Relaxed structures from a DFT study of F on O's site in amorphous In-Ga-Zn oxide (In:Ga:Zn = 2:1:2)

They can include metastable forms and reference structures, such as a clean host or a free molecule. Learned potentials proposed many of the starting structures, and made any amorphous part.

A periodic cell (FGa14In28O90Zn28, charge +1), relaxed in r2SCAN:
161
Lattice="12.618 0 0 0 12.618 0 0 0 12.618" pbc="T T T"
O 8.599 6.736 0.026
Zn 5.855 4.317 0.145
In 1.65 9.381 0.111
Ga 6.857 7.243 0.331
O 11.361 5.899 0.737
In 10.685 7.967 0.688
O 9.497 9.861 0.705
O 4.422 3.192 0.78
O 7.653 3.665 0.756
In 9.458 4.893 0.771
O 2.968 7.908 0.873
O 12.335 12.518 0.94
O 5.629 6.022 1.104
Zn 5.295 1.574 1.221
O 12.352 9.321 1.181
O 6.491 8.756 1.3
O 1.378 5.104 1.399
O 7.128 11.579 1.384
Ga 8.284 0.465 1.478
O 1.854 1.898 1.568
Ga 7.879 9.908 1.642
In 10.954 11.161 1.609
Zn 2.815 3.658 1.755
In 4.252 9.376 1.817
Zn 12.43 1.572 2.035
O 2.216 10.492 2.046
O 6.997 1.533 2.252
Zn 12.293 4.848 2.319
Zn 2.435 6.566 2.323
O 11.381 3.123 2.355
O 9.715 0.042 2.506
O 4.41 0.478 2.564
Ga 7.576 3.305 2.688
O 10.274 7.669 2.708
In 2.288 12.588 2.668
O 8.847 4.888 2.763
Zn 5.95 11.899 2.975
O 3.418 4.897 3.173
Zn 5.34 5.6 3.154
In 0.729 9.414 3.151
O 4.031 7.708 3.287
O 8.491 9.774 3.368
O 5.155 10.188 3.504
O 0.472 0.475 3.555
O 1.162 7.407 3.607
O 11.509 10.488 3.576
Ga 9.716 6.207 3.651
O 6.208 3.904 3.78
O 11.327 5.378 4.045
Zn 10.512 3.318 4.052
Zn 8.905 0.604 4.219
O 8.64 2.565 4.176
Zn 4.46 1.405 4.279
O 6.323 6.813 4.333
In 10.221 8.98 4.34
Ga 5.432 8.487 4.388
O 7.265 12.08 4.518
O 3.096 12.519 4.736
Ga 2.869 4.354 4.847
Zn 2.905 7.49 4.948
O 1.306 10.272 4.968
Ga 7.819 10.379 4.959
In 12.02 12.072 4.962
O 1.073 4.455 5.163
O 9.206 7.116 5.196
O 3.246 2.625 5.334
In 0.09 6.438 5.254
O 10.148 0.287 5.642
In 7.108 3.23 5.621
O 6.776 9.088 5.621
In 3.278 10.669 5.685
O 5.683 1.612 5.753
Ga 7.479 6.767 5.767
O 4.152 8.754 5.813
Zn 2.115 0.991 5.942
O 3.588 5.711 5.89
O 11.568 8.285 5.853
O 10.818 3.303 6.002
O 9.357 10.052 6.001
Zn 6.278 12.448 6.18
O 8.115 4.994 6.347
O 0.264 1.149 6.352
O 1.556 7.484 6.388
In 0.202 3.387 6.722
In 0.585 9.369 6.796
Zn 9.892 1.858 6.91
O 4.942 11.224 6.854
O 11.938 11.18 6.931
In 10.08 5.105 7.018
Zn 5.137 5.688 7.014
O 12.171 5.474 7.178
Zn 5.544 9.225 7.168
Zn 9.539 11.626 7.206
In 4.362 2.51 7.271
O 6.443 7.078 7.258
O 8.045 2.216 7.352
O 5.888 3.958 7.422
Zn 2.568 6.242 7.528
In 10.231 8.735 7.582
O 2.213 10.4 7.581
O 7.569 12.004 7.552
Ga 12.148 0.227 7.793
O 2.945 0.924 7.782
O 2.826 3.71 8.2
O 10.412 0.46 8.374
O 10.17 6.806 8.355
Zn 4.38 12.268 8.356
Ga 7.407 0.994 8.638
O 0.046 2.499 8.625
O 12.24 8.523 8.636
O 9.862 3.898 8.724
In 7.704 4.035 8.712
Ga 12.219 6.571 8.729
O 5.514 1.238 8.759
O 4.259 6.293 8.79
O 9.321 10 8.894
O 6.009 9.208 9.03
O 1.447 6.348 9.063
Zn 7.489 10.603 9.077
F 0.665 12.402 9.182
In 1.923 1.96 9.345
In 6.142 7.094 9.398
In 2.25 10.519 9.572
O 7.765 5.877 9.711
In 3.625 4.631 9.955
O 4.076 11.416 10.04
O 8.146 12.521 9.961
O 7.462 2.456 10.077
In 11.402 3.374 10.216
Ga 9.933 0.171 10.275
O 11.711 5.631 10.293
Ga 2.181 7.304 10.422
O 3.161 8.803 10.383
In 9.65 6.242 10.481
Zn 12.054 9.029 10.548
In 5.4 2.216 10.696
O 3.31 2.646 10.729
O 5.534 4.326 10.816
O 11.178 1.374 10.9
In 5.159 9.674 10.981
O 10.731 11.301 11.039
Zn 9.283 9.911 11.091
O 0.805 10.426 11.085
O 10.394 8.215 11.187
O 7.243 10.323 11.183
O 1.919 0.518 11.332
O 0.622 3.513 11.408
O 2.796 5.849 11.446
O 9.751 4.113 11.489
O 5.68 7.577 11.467
In 12.538 12.412 11.519
O 0.73 7.687 11.562
Zn 8.485 2.63 11.752
Zn 7.123 12.182 11.753
Zn 3.671 12.281 11.798
O 5.421 0.619 12.042
In 0.497 5.513 12.074
Zn 1.92 2.295 12.264
O 8.595 0.813 12.354
Zn 4.16 6.68 12.536
O 3.975 10.447 12.593

A periodic cell (FGa14In28O90Zn28, charge +1), relaxed in HSE06:
161
Lattice="12.618 0 0 0 12.618 0 0 0 12.618" pbc="T T T"
O 8.588 6.728 0.007
In 1.626 9.363 0.108
Zn 5.848 4.306 0.175
Ga 6.852 7.242 0.313
O 11.348 5.903 0.732
In 10.697 7.969 0.681
O 9.511 9.869 0.704
O 4.415 3.175 0.79
O 7.655 3.669 0.778
In 9.437 4.915 0.764
O 2.953 7.919 0.869
O 12.286 12.514 0.932
O 5.619 6.031 1.086
Zn 5.289 1.557 1.23
O 12.359 9.308 1.185
O 6.507 8.754 1.273
O 1.377 5.118 1.401
O 7.136 11.573 1.38
Ga 8.284 0.455 1.487
O 1.857 1.881 1.586
Ga 7.883 9.902 1.631
In 10.947 11.155 1.626
Zn 2.807 3.654 1.763
In 4.236 9.375 1.802
Zn 12.445 1.555 2.048
O 2.209 10.506 2.032
O 7.003 1.527 2.255
Zn 12.284 4.838 2.309
Zn 2.425 6.572 2.34
O 11.412 3.107 2.393
O 9.705 0.02 2.518
O 4.409 0.474 2.591
Ga 7.582 3.294 2.698
O 10.269 7.671 2.687
In 2.298 12.584 2.69
O 8.893 4.862 2.766
Zn 5.956 11.888 2.965
In 0.749 9.409 3.145
O 3.409 4.889 3.19
Zn 5.335 5.59 3.157
O 3.995 7.728 3.287
O 8.509 9.782 3.348
O 5.174 10.169 3.453
O 0.479 0.441 3.571
Ga 9.725 6.213 3.643
O 1.147 7.411 3.619
O 11.525 10.468 3.57
O 6.233 3.913 3.791
Zn 10.484 3.343 4.048
O 11.332 5.391 4.046
Zn 8.887 0.588 4.219
O 8.632 2.549 4.188
Zn 4.46 1.404 4.305
O 6.296 6.832 4.317
In 10.224 8.973 4.323
Ga 5.406 8.5 4.375
O 7.252 12.062 4.528
O 3.08 12.522 4.757
Ga 2.87 4.359 4.865
Ga 7.823 10.361 4.933
In 11.992 12.057 4.94
Zn 2.901 7.498 4.972
O 1.338 10.215 4.966
O 9.18 7.158 5.144
O 1.081 4.459 5.213
O 3.26 2.637 5.35
In 0.08 6.437 5.256
O 10.145 0.253 5.633
In 7.132 3.241 5.634
O 6.757 9.1 5.599
Ga 7.47 6.781 5.73
In 3.252 10.686 5.726
O 5.702 1.628 5.765
O 11.563 8.279 5.84
O 4.14 8.786 5.805
Zn 2.106 1.03 5.946
O 3.607 5.707 5.896
O 10.777 3.308 6.017
O 9.356 10.038 5.974
Zn 6.273 12.445 6.186
O 8.135 5.019 6.261
O 0.256 1.163 6.401
O 1.549 7.443 6.402
In 0.134 3.405 6.716
In 0.598 9.323 6.781
Zn 9.89 1.816 6.885
O 11.962 11.13 6.872
O 4.918 11.244 6.868
Zn 5.153 5.689 7.031
In 10.037 5.098 7.057
O 12.114 5.492 7.165
O 6.461 7.082 7.241
Zn 5.546 9.243 7.153
Zn 9.505 11.593 7.218
In 4.401 2.526 7.271
O 8.065 2.225 7.38
O 5.934 3.964 7.434
Zn 2.557 6.152 7.534
In 10.236 8.725 7.555
O 2.17 10.409 7.597
O 7.553 12.017 7.569
Ga 12.166 0.122 7.756
O 2.954 0.976 7.783
O 2.917 3.763 8.205
O 10.457 0.437 8.341
O 10.138 6.822 8.353
Zn 4.362 12.295 8.372
O 12.229 8.511 8.62
Ga 7.411 1 8.653
O 0.089 2.682 8.655
Ga 12.206 6.565 8.724
O 5.518 1.248 8.767
O 9.825 3.948 8.779
In 7.685 4.018 8.78
O 4.289 6.289 8.803
O 9.347 10.033 8.827
O 6.017 9.212 9.021
O 1.431 6.343 9.055
Zn 7.509 10.601 9.084
F 0.68 12.461 9.171
In 1.929 2.049 9.287
In 6.155 7.117 9.374
In 2.266 10.488 9.579
O 7.75 5.883 9.716
In 3.676 4.641 9.981
O 4.069 11.402 10.037
O 8.193 12.54 9.956
O 7.441 2.438 10.108
Ga 9.983 0.159 10.223
In 11.403 3.393 10.25
O 11.693 5.648 10.296
Ga 2.175 7.291 10.407
O 3.169 8.778 10.361
In 9.642 6.241 10.468
Zn 12.044 9.033 10.528
In 5.372 2.191 10.706
O 3.283 2.645 10.713
O 5.545 4.277 10.84
O 11.204 1.368 10.867
In 5.17 9.671 10.97
O 10.768 11.29 10.994
Zn 9.297 9.931 11.117
O 0.821 10.414 11.079
O 10.386 8.22 11.191
O 7.254 10.34 11.158
O 1.916 0.49 11.393
O 2.807 5.854 11.432
O 5.689 7.587 11.446
O 0.584 3.533 11.471
O 9.749 4.107 11.511
In 12.549 12.408 11.528
O 0.732 7.676 11.552
Zn 7.146 12.198 11.746
Zn 8.485 2.621 11.774
Zn 3.663 12.255 11.807
O 5.415 0.61 12.042
In 0.488 5.526 12.089
Zn 1.888 2.274 12.26
O 8.6 0.81 12.376
Zn 4.158 6.715 12.519
O 4 10.421 12.58
